Relaxed structures: Fm-3m CeO2(111) on Pmn21 Ag3PS4(010)

4 cells of CeO2(111) on 1 of Ag3PS4(010), with [1-21] along [001]; the film is strained by −1.5% and −2.3% in the plane and +2.4% along its normal. The learned potential PET-MAD placed the film on the substrate, for up to three pairs of terminations. DFT then relaxed up to 6 Å on each side of the interface, with the rest of the substrate held and the rest of the film rigid, and the same atoms of each slab alone.

The interface (24 Ag, 24 Ce, 48 O, 8 P and 32 S atoms), relaxed in r2SCAN+rVV10:
136
Lattice="6.4887 0 0 0 7.5571 0 0 0 60.48" pbc="T T F"
S 6.057 2.116 7.676
S 6.057 5.45 7.683
Ag 3.854 1.743 8.654
P 0.174 3.782 8.718
S 2.227 3.775 8.718
Ag 3.85 5.804 8.665
Ag 6.319 0.006 9.137
S 2.489 0 9.727
S 5.776 3.778 10.612
Ag 3.12 3.776 11.113
P 3.419 0 11.573
S 5.467 7.554 11.551
Ag 0.328 2.185 12.224
Ag 0.328 5.371 12.225
S 2.776 1.675 12.582
S 2.776 5.882 12.582
S 6.021 2.103 14.711
S 6.021 5.454 14.711
Ag 3.581 1.687 15.029
Ag 3.581 5.87 15.029
P 0.167 3.778 15.735
S 2.207 3.778 15.753
Ag 6.468 0 16.071
S 2.545 0 16.55
S 5.789 3.778 17.597
Ag 3.223 3.778 18.076
P 3.411 0 18.412
S 5.451 0 18.395
Ag 0.337 2.092 19.119
Ag 0.337 5.465 19.119
S 2.776 1.675 19.437
S 2.776 5.882 19.437
S 6.021 2.103 21.565
S 6.021 5.454 21.565
Ag 3.581 1.687 21.883
Ag 3.581 5.87 21.883
P 0.167 3.778 22.59
S 2.207 3.778 22.607
Ag 6.468 0 22.926
S 2.545 0 23.405
S 5.789 3.778 24.452
Ag 3.223 3.778 24.931
S 5.451 0 25.25
P 3.411 0 25.267
Ag 0.337 2.092 25.973
Ag 0.337 5.465 25.973
S 2.776 1.675 26.292
S 2.776 5.882 26.292
S 6.021 2.103 28.42
S 6.021 5.454 28.42
Ag 3.595 1.628 28.748
Ag 3.595 5.928 28.748
S 2.229 3.778 29.351
P 0.191 3.779 29.458
Ag 6.352 0 29.728
S 2.43 0 30.221
S 5.909 3.779 31.373
Ag 3.364 3.781 31.601
S 5.343 0.001 32.036
P 3.292 0.001 32.085
S 2.715 1.755 33.028
Ag 0.214 1.944 32.993
Ag 0.214 5.615 32.992
S 2.714 5.805 33.029
O 5.749 1.921 35.125
O 5.749 5.64 35.125
O 2.463 3.78 35.272
O 2.466 0.002 35.44
Ce 3.548 1.899 36.005
Ce 3.548 5.662 36.005
Ce 0.325 0.002 36.062
Ce 0.32 3.78 36.061
O 4.702 0.002 36.821
O 4.654 3.781 36.836
O 1.36 1.914 36.863
O 1.36 5.648 36.863
O 0.333 0.002 38.415
O 3.564 1.884 38.385
O 0.314 3.781 38.431
O 3.564 5.677 38.386
Ce 4.646 0.002 39.21
Ce 1.404 1.891 39.221
Ce 4.645 3.781 39.214
Ce 1.404 5.67 39.221
O 2.49 0.002 40.03
O 5.722 1.887 40.025
O 2.491 3.781 40.025
O 5.722 5.674 40.025
O 4.654 0.002 41.611
O 1.41 1.891 41.611
O 4.654 3.78 41.611
O 1.41 5.67 41.611
Ce 2.49 0.002 42.42
Ce 5.735 1.891 42.42
Ce 2.49 3.781 42.42
Ce 5.735 5.67 42.42
O 0.327 0.002 43.229
O 3.571 1.891 43.229
O 0.327 3.78 43.229
O 3.571 5.669 43.229
O 2.491 0.002 44.817
O 5.736 1.891 44.817
O 2.491 3.78 44.817
O 5.736 5.67 44.817
Ce 0.328 0.002 45.626
Ce 3.572 1.891 45.626
Ce 0.328 3.781 45.626
Ce 3.572 5.67 45.626
O 4.653 0.002 46.435
O 1.408 1.891 46.435
O 4.653 3.78 46.435
O 1.408 5.669 46.435
O 0.336 0.001 48.011
O 3.581 1.89 48.011
O 0.336 3.779 48.011
O 3.581 5.668 48.011
Ce 4.664 0.003 48.812
Ce 1.42 1.892 48.812
Ce 4.664 3.781 48.812
Ce 1.42 5.671 48.812
O 2.501 0.001 49.635
O 5.746 1.89 49.635
O 2.501 3.779 49.635
O 5.746 5.668 49.635
O 4.672 0.001 51.194
O 1.427 1.89 51.194
O 4.672 3.78 51.194
O 1.427 5.669 51.194
Ce 2.509 0.001 52.011
Ce 5.753 1.89 52.011
Ce 2.509 3.779 52.011
Ce 5.753 5.669 52.011
O 0.354 0.003 52.812
O 3.599 1.892 52.812
O 0.354 3.781 52.812
O 3.599 5.67 52.812

The strained slab of Fm-3m CeO2(111) alone (24 Ce and 48 O atoms), relaxed in r2SCAN+rVV10:
72
Lattice="6.4887 0 0 0 7.5571 0 0 0 30.72" pbc="T T F"
O 2.448 0.002 6.573
O 5.692 1.892 6.573
O 2.448 3.781 6.573
O 5.692 5.67 6.573
Ce 0.293 0.003 7.374
Ce 3.537 1.892 7.374
Ce 0.293 3.781 7.374
Ce 3.537 5.671 7.374
O 4.617 0.003 8.189
O 1.373 1.892 8.189
O 4.617 3.781 8.189
O 1.373 5.67 8.189
O 0.301 0.003 9.738
O 3.546 1.892 9.738
O 0.301 3.781 9.738
O 3.546 5.671 9.738
Ce 4.627 0.003 10.553
Ce 1.383 1.892 10.553
Ce 4.627 3.782 10.553
Ce 1.383 5.671 10.553
O 2.465 0.003 11.364
O 5.709 1.892 11.364
O 2.465 3.782 11.364
O 5.709 5.671 11.364
O 4.637 0.003 12.949
O 1.393 1.893 12.949
O 4.637 3.782 12.949
O 1.393 5.671 12.949
Ce 2.474 0.004 13.758
Ce 5.718 1.893 13.758
Ce 2.474 3.782 13.758
Ce 5.718 5.671 13.758
O 0.31 0.003 14.567
O 3.554 1.892 14.567
O 0.31 3.782 14.567
O 3.554 5.671 14.567
O 2.474 0.003 16.155
O 5.719 1.893 16.155
O 2.474 3.782 16.155
O 5.719 5.671 16.155
Ce 0.311 0.004 16.964
Ce 3.555 1.893 16.964
Ce 0.311 3.782 16.964
Ce 3.555 5.671 16.964
O 4.636 0.003 17.773
O 1.392 1.892 17.773
O 4.636 3.782 17.773
O 1.392 5.671 17.773
O 0.319 0.002 19.349
O 3.564 1.892 19.349
O 0.319 3.781 19.349
O 3.564 5.67 19.349
Ce 4.647 0.004 20.15
Ce 1.403 1.894 20.15
Ce 4.647 3.783 20.15
Ce 1.403 5.672 20.15
O 2.485 0.002 20.973
O 5.729 1.892 20.973
O 2.485 3.781 20.973
O 5.729 5.67 20.973
O 4.655 0.003 22.532
O 1.411 1.892 22.532
O 4.655 3.781 22.532
O 1.411 5.67 22.532
Ce 2.492 0.003 23.349
Ce 5.737 1.892 23.349
Ce 2.492 3.781 23.349
Ce 5.737 5.67 23.349
O 0.337 0.004 24.15
O 3.582 1.893 24.15
O 0.337 3.783 24.15
O 3.582 5.672 24.15
